Relaxed point defects in Ba2Bi2O5 (P21/c)

Each is one defect in a periodic cell, named by the atoms that it adds and removes. Nearby atoms may have rearranged, and its site needn't be the most stable one. Unless it was free, the lattice is the bulk crystal's, which may come from another functional.

One interstitial F atom (Ba12Bi12FO30, charge +1), loosely relaxed in r2SCAN:
55
Lattice="1.0892 7.5433 -6.0702 8.5047 0 -6.098 -6.3262 -7.5433 -6.0423" pbc="T T T"
Ba 5.117 3.203 -13.876
O 0.171 -3.069 -13.753
Bi 3.405 -0.846 -13.768
O 4.796 0.671 -13.605
Bi 1.467 -4.657 -13.485
Ba -0.238 -0.528 -13.492
O 4.448 -2.025 -12.363
O -2.981 -2.026 -12.251
F 2.201 -7.191 -12.212
O 2.189 0.115 -12.205
O -0.019 -5.323 -11.871
O -0.175 2.076 -11.945
Bi 2.85 -2.808 -10.807
Ba -2.713 0.639 -10.804
Ba 4.659 0.603 -10.754
Bi 2.89 4.685 -10.764
O 4.169 -4.402 -10.714
Bi -4.378 -2.846 -10.667
O -0.349 -0.618 -10.69
O 7.001 7.052 -10.629
Bi 0.908 1.005 -10.465
O 4.237 3.137 -10.514
Ba 6.654 4.424 -10.52
Ba -0.796 -3.108 -10.396
Bi 0.867 -6.418 -10.293
O 3.906 -1.727 -9.352
O -3.383 -1.608 -9.355
O 3.928 5.853 -9.301
O 1.572 -3.91 -9.183
O -5.625 -3.65 -9.155
O -0.678 1.751 -8.985
O 1.707 4.087 -8.965
O -0.686 -5.739 -8.844
O 6.748 1.735 -8.84
O -1.139 4.389 -7.905
Bi 2.386 6.5 -7.835
Ba -3.318 -4.375 -7.66
Bi 2.376 -0.883 -7.695
Ba 4.148 3.186 -7.742
O -0.988 -3.049 -7.616
O -3.731 -6.943 -7.547
O 3.749 0.652 -7.523
Bi 0.331 3.006 -7.458
Bi 0.37 -4.596 -7.381
Ba 6.12 -0.631 -7.353
Ba -1.333 -0.466 -7.416
O 3.455 -2.018 -6.273
O 1.132 -0.044 -5.993
O 0.453 4.949 -5.974
O -1.235 2.073 -5.857
Ba 3.514 0.551 -4.696
O -1.486 -0.602 -4.589
O 3.201 3.098 -4.613
Ba -1.976 -3.125 -4.443
Bi -0.149 0.965 -4.425

One interstitial F atom (Ba12Bi12FO30, atomic moments summing to 0.9 μB), loosely relaxed in r2SCAN:
55
Lattice="1.0892 7.5433 -6.0702 8.5047 0 -6.098 -6.3262 -7.5433 -6.0423" pbc="T T T"
Ba 5.105 3.211 -13.896
Bi 3.459 -0.842 -13.773
O 0.154 -3.083 -13.733
Bi 1.486 -4.651 -13.497
Ba -0.239 -0.544 -13.489
O 4.801 0.704 -13.513
O -2.874 -1.981 -12.317
O 4.451 -2.034 -12.34
F 2.211 -7.226 -12.187
O 2.189 0.091 -12.202
O -0.164 2.053 -11.95
O -0.101 -5.363 -11.845
Bi 2.827 -2.812 -10.821
Ba -2.688 0.626 -10.82
Bi 2.904 4.697 -10.777
O 4.148 -4.411 -10.706
O -0.322 -0.644 -10.693
Ba 4.664 0.603 -10.73
Bi -4.442 -2.737 -10.617
O 7.007 7.027 -10.59
Bi 0.913 0.991 -10.459
O 4.243 3.143 -10.505
Ba 6.66 4.41 -10.496
Ba -0.851 -3.114 -10.387
Bi 0.848 -6.414 -10.297
O 3.873 -1.72 -9.366
O 3.952 5.873 -9.337
O 1.555 -3.899 -9.181
O -3.245 -1.575 -9.202
O -5.712 -3.712 -9.064
O -0.692 1.714 -9.019
O 1.72 4.097 -8.99
O -0.698 -5.735 -8.833
O 6.76 1.713 -8.835
O -1.172 4.36 -8.032
Bi 2.425 6.51 -7.843
Ba -3.32 -4.358 -7.712
Bi 2.374 -0.88 -7.695
Ba 4.145 3.196 -7.719
O -3.724 -6.901 -7.588
O -0.964 -3.053 -7.563
O 3.754 0.65 -7.54
Bi 0.324 3.04 -7.478
Bi 0.377 -4.614 -7.371
Ba 6.141 -0.669 -7.351
Ba -1.328 -0.454 -7.421
O 3.476 -2.024 -6.297
O 0.349 4.908 -6.088
O 1.161 -0.054 -5.972
O -1.227 2.082 -5.859
Ba 3.537 0.601 -4.712
O -1.48 -0.601 -4.593
O 3.129 3.136 -4.581
Ba -1.983 -3.135 -4.513
Bi -0.143 0.974 -4.423
